Relaxed structures: P4/nmm NdOCl(001) on P42/mnm MgTa2O6(100)

5 cells of NdOCl(001) on 2 of MgTa2O6(100), with [2-10] along [001]; the film is strained by +4.4% and +1.8% in the plane and −3.5% along its normal. The learned potential PET-MAD placed the film on the substrate, for up to three pairs of terminations. DFT then relaxed up to 6 Å on each side of the interface, with the rest of the substrate held and the rest of the film rigid, and the same atoms of each slab alone.

The interface (30 Cl, 16 Mg, 30 Nd, 126 O and 32 Ta atoms), relaxed in r2SCAN+rVV10:
234
Lattice="0 9.1756 0 -9.4115 0 0 0 0 51.84" pbc="T T F"
O -6.583 2.908 6.798
O -1.877 2.908 6.798
O -6.588 6.266 6.795
O -1.882 6.266 6.795
O -6.279 0 6.932
O -1.573 0 6.932
Mg -7.057 4.588 7.773
Mg -2.352 4.588 7.773
Ta -6.952 1.528 7.903
Ta -2.246 1.528 7.903
Ta -6.952 7.645 7.901
Ta -2.247 7.645 7.901
O -8.205 9.173 8.519
O -3.499 9.173 8.519
O -8.175 2.949 8.758
O -3.469 2.949 8.758
O -8.171 6.227 8.762
O -3.465 6.227 8.762
O -5.72 1.589 9.312
O -1.014 1.589 9.312
O -5.669 4.588 9.344
O -0.963 4.588 9.344
O -5.719 7.586 9.31
O -1.013 7.586 9.31
Mg -9.374 -0.001 10.189
Mg -4.668 -0.001 10.189
Ta -9.398 3.071 10.22
Ta -4.692 3.071 10.22
Ta -9.397 6.106 10.222
Ta -4.691 6.106 10.222
O -8.511 4.588 11.11
O -3.806 4.588 11.11
O -8.469 1.605 11.153
O -3.764 1.605 11.153
O -8.471 7.571 11.155
O -3.765 7.571 11.155
O -6.128 2.977 11.629
O -1.422 2.977 11.629
O -6.129 6.199 11.628
O -1.423 6.199 11.628
O -6.168 0 11.677
O -1.462 0 11.677
Ta -7.059 1.539 12.574
Ta -2.353 1.539 12.574
Mg -7.059 4.588 12.574
Mg -2.353 4.588 12.574
Ta -7.059 7.637 12.574
Ta -2.353 7.637 12.574
O -7.955 0 13.47
O -3.25 0 13.47
O -8.009 2.984 13.524
O -3.303 2.984 13.524
O -8.009 6.192 13.524
O -3.303 6.192 13.524
O -5.656 1.604 13.976
O -0.95 1.604 13.976
O -5.603 4.588 14.03
O -0.897 4.588 14.03
O -5.656 7.571 13.976
O -0.95 7.571 13.976
Mg -4.706 0 14.926
Mg 0 0 14.926
Ta -4.706 3.049 14.926
Ta 0 3.049 14.926
Ta -4.706 6.127 14.926
Ta 0 6.127 14.926
O -8.515 4.588 15.823
O -3.809 4.588 15.823
O -8.461 1.604 15.877
O -3.756 1.604 15.877
O -8.461 7.571 15.877
O -3.756 7.571 15.877
O -6.108 2.984 16.329
O -1.403 2.984 16.329
O -6.108 6.192 16.329
O -1.403 6.192 16.329
O -6.162 0 16.383
O -1.456 0 16.383
Ta -7.059 1.539 17.279
Ta -2.353 1.539 17.279
Mg -7.059 4.588 17.279
Mg -2.353 4.588 17.279
Ta -7.059 7.637 17.279
Ta -2.353 7.637 17.279
O -7.955 0 18.176
O -3.25 0 18.176
O -8.009 2.984 18.229
O -3.303 2.984 18.229
O -8.009 6.192 18.229
O -3.303 6.192 18.229
O -5.656 1.604 18.682
O -0.95 1.604 18.682
O -5.603 4.588 18.735
O -0.897 4.588 18.735
O -5.656 7.571 18.682
O -0.95 7.571 18.682
Mg -4.706 0 19.632
Mg 0 0 19.632
Ta -4.706 3.049 19.632
Ta 0 3.049 19.632
Ta -4.706 6.127 19.632
Ta 0 6.127 19.632
O -8.514 4.584 20.528
O -3.826 4.589 20.548
O -8.464 7.594 20.545
O -8.441 1.615 20.586
O -3.772 1.617 20.576
O -3.756 7.543 20.603
O -1.411 2.997 21.04
O -6.127 6.185 21.003
O -6.14 0.016 21.079
O -1.459 0.016 21.093
O -6.127 2.999 21.055
O -1.385 6.184 21.073
Ta -7.024 7.678 21.904
Ta -7.048 1.549 22.001
Mg -7.038 4.595 21.958
Mg -2.388 4.608 22.038
Ta -2.286 7.719 21.97
Ta -2.413 1.622 22.067
O -8.062 6.188 22.761
O -3.293 0.007 22.879
O -7.948 9.159 22.89
O -8.058 2.861 23.005
O -3.342 2.99 22.98
O -3.308 6.252 23.002
O -5.634 1.643 23.393
O -0.974 1.604 23.366
O -5.786 7.501 23.379
O -0.985 7.558 23.422
O -5.693 4.679 23.494
O -1.094 4.513 23.656
Ta -9.266 6.022 24.164
Mg -4.887 9.16 24.227
Ta -9.402 3.006 24.402
Ta -4.904 3.225 24.418
Ta -4.59 6.237 24.383
Mg -9.329 9.073 24.451
O -8.283 4.537 24.876
O -3.835 4.684 25.305
O -4.235 7.697 25.41
O -8.823 7.239 25.464
O -9.333 1.609 25.655
Cl -3.441 1.562 25.801
O -6.063 3.013 25.755
Cl -6.808 0.167 25.94
Cl -0.888 4.141 26.606
Cl -6.161 5.942 26.594
Cl -1.89 7.827 26.745
Nd -1.215 1.322 27.896
Nd -6.9 3.152 27.901
Nd -3.205 5.019 27.917
Nd -8.769 6.861 27.892
Nd -4.937 8.594 27.861
O -3.119 0.414 29.011
O -5.912 1.313 28.953
O -8.779 2.231 28.966
O -2.257 3.14 29.011
O -5.028 4.051 28.986
O -7.879 4.99 29.019
O -1.262 5.898 29.047
O -6.871 7.763 29.017
O -4.074 6.807 29.06
O -0.212 8.707 29.052
Nd -0.34 4.074 30.135
Nd -5.992 5.908 30.142
Nd -2.152 7.755 30.127
Nd -7.775 0.414 30.152
Nd -4.076 2.213 30.155
Cl -1.247 1.317 31.446
Cl -6.893 3.152 31.446
Cl -3.129 4.987 31.446
Cl -8.776 6.822 31.446
Cl -5.011 8.657 31.446
Cl -7.835 0.398 33.139
Cl -4.071 2.233 33.139
Cl -0.306 4.069 33.139
Cl -5.953 5.904 33.139
Cl -2.189 7.739 33.139
Nd -1.248 1.317 34.44
Nd -6.895 3.152 34.44
Nd -3.13 4.987 34.44
Nd -8.777 6.822 34.44
Nd -5.013 8.657 34.44
O -3.132 0.4 35.55
O -5.953 1.316 35.563
O -8.779 2.235 35.55
O -2.189 3.151 35.563
O -5.014 4.07 35.55
O -7.836 4.987 35.563
O -1.25 5.905 35.55
O -4.071 6.822 35.563
O -6.897 7.74 35.55
O -0.306 8.657 35.563
Nd -7.834 0.401 36.67
Nd -4.07 2.237 36.67
Nd -0.305 4.072 36.67
Nd -5.952 5.907 36.67
Nd -2.187 7.742 36.67
Cl -1.247 1.317 37.972
Cl -6.893 3.152 37.972
Cl -3.129 4.987 37.972
Cl -8.776 6.822 37.972
Cl -5.011 8.657 37.972
Cl -7.835 0.398 39.665
Cl -4.071 2.233 39.665
Cl -0.306 4.069 39.665
Cl -5.953 5.904 39.665
Cl -2.189 7.739 39.665
Nd -1.252 1.317 41.033
Nd -6.899 3.152 41.033
Nd -3.134 4.987 41.033
Nd -8.781 6.822 41.033
Nd -5.016 8.658 41.033
O -3.13 0.399 42.207
O -5.953 1.316 42.213
O -8.777 2.234 42.207
O -2.188 3.151 42.213
O -5.013 4.069 42.207
O -7.835 4.986 42.213
O -1.248 5.905 42.207
O -4.071 6.821 42.213
O -6.895 7.74 42.207
O -0.306 8.656 42.213
Nd -7.838 0.398 43.394
Nd -4.074 2.233 43.394
Nd -0.309 4.069 43.394
Nd -5.956 5.904 43.394
Nd -2.191 7.739 43.394
Cl -1.254 1.314 44.794
Cl -6.9 3.149 44.794
Cl -3.136 4.984 44.794
Cl -8.783 6.819 44.794
Cl -5.018 8.654 44.794

The strained slab of P4/nmm NdOCl(001) alone (30 Cl, 30 Nd and 30 O atoms), relaxed in r2SCAN+rVV10:
90
Lattice="0 9.1756 0 -9.4115 0 0 0 0 32" pbc="T T F"
Cl -7.849 0.361 6.94
Cl -4.084 2.196 6.94
Cl -0.32 4.031 6.94
Cl -5.966 5.866 6.94
Cl -2.202 7.701 6.94
Nd -1.258 1.28 8.332
Nd -6.905 3.115 8.332
Nd -3.141 4.95 8.332
Nd -8.788 6.786 8.332
Nd -5.023 8.621 8.332
O -3.141 0.362 9.451
O -5.965 1.28 9.459
O -8.788 2.197 9.451
O -2.2 3.115 9.459
O -5.023 4.032 9.451
O -7.847 4.95 9.459
O -1.259 5.867 9.451
O -4.082 6.785 9.459
O -6.906 7.703 9.451
O -0.318 8.62 9.459
Nd -7.847 0.362 10.577
Nd -4.082 2.197 10.577
Nd -0.318 4.032 10.577
Nd -5.965 5.868 10.577
Nd -2.2 7.703 10.577
Cl -1.26 1.279 11.89
Cl -6.906 3.115 11.89
Cl -3.142 4.95 11.89
Cl -8.789 6.785 11.89
Cl -5.024 8.62 11.89
Cl -7.848 0.361 13.583
Cl -4.084 2.196 13.583
Cl -0.319 4.031 13.583
Cl -5.966 5.866 13.583
Cl -2.201 7.702 13.583
Nd -1.261 1.28 14.884
Nd -6.908 3.115 14.884
Nd -3.143 4.95 14.884
Nd -8.79 6.785 14.884
Nd -5.026 8.62 14.884
O -3.145 0.362 15.994
O -5.966 1.279 16.007
O -8.792 2.197 15.994
O -2.202 3.114 16.007
O -5.027 4.032 15.994
O -7.848 4.949 16.007
O -1.263 5.868 15.994
O -4.084 6.785 16.007
O -6.91 7.703 15.994
O -0.319 8.62 16.007
Nd -7.847 0.364 17.114
Nd -4.083 2.199 17.114
Nd -0.318 4.035 17.114
Nd -5.965 5.87 17.114
Nd -2.2 7.705 17.114
Cl -1.26 1.279 18.416
Cl -6.906 3.115 18.416
Cl -3.142 4.95 18.416
Cl -8.789 6.785 18.416
Cl -5.024 8.62 18.416
Cl -7.848 0.361 20.109
Cl -4.084 2.196 20.109
Cl -0.319 4.031 20.109
Cl -5.966 5.866 20.109
Cl -2.201 7.702 20.109
Nd -1.265 1.28 21.477
Nd -6.912 3.115 21.477
Nd -3.147 4.95 21.477
Nd -8.794 6.785 21.477
Nd -5.029 8.62 21.477
O -3.143 0.362 22.651
O -5.966 1.278 22.657
O -8.79 2.197 22.651
O -2.201 3.114 22.657
O -5.026 4.032 22.651
O -7.848 4.949 22.657
O -1.261 5.867 22.651
O -4.083 6.784 22.657
O -6.908 7.702 22.651
O -0.319 8.619 22.657
Nd -7.851 0.361 23.838
Nd -4.086 2.196 23.838
Nd -0.322 4.031 23.838
Nd -5.969 5.866 23.838
Nd -2.204 7.702 23.838
Cl -1.266 1.276 25.238
Cl -6.913 3.112 25.238
Cl -3.149 4.947 25.238
Cl -8.796 6.782 25.238
Cl -5.031 8.617 25.238
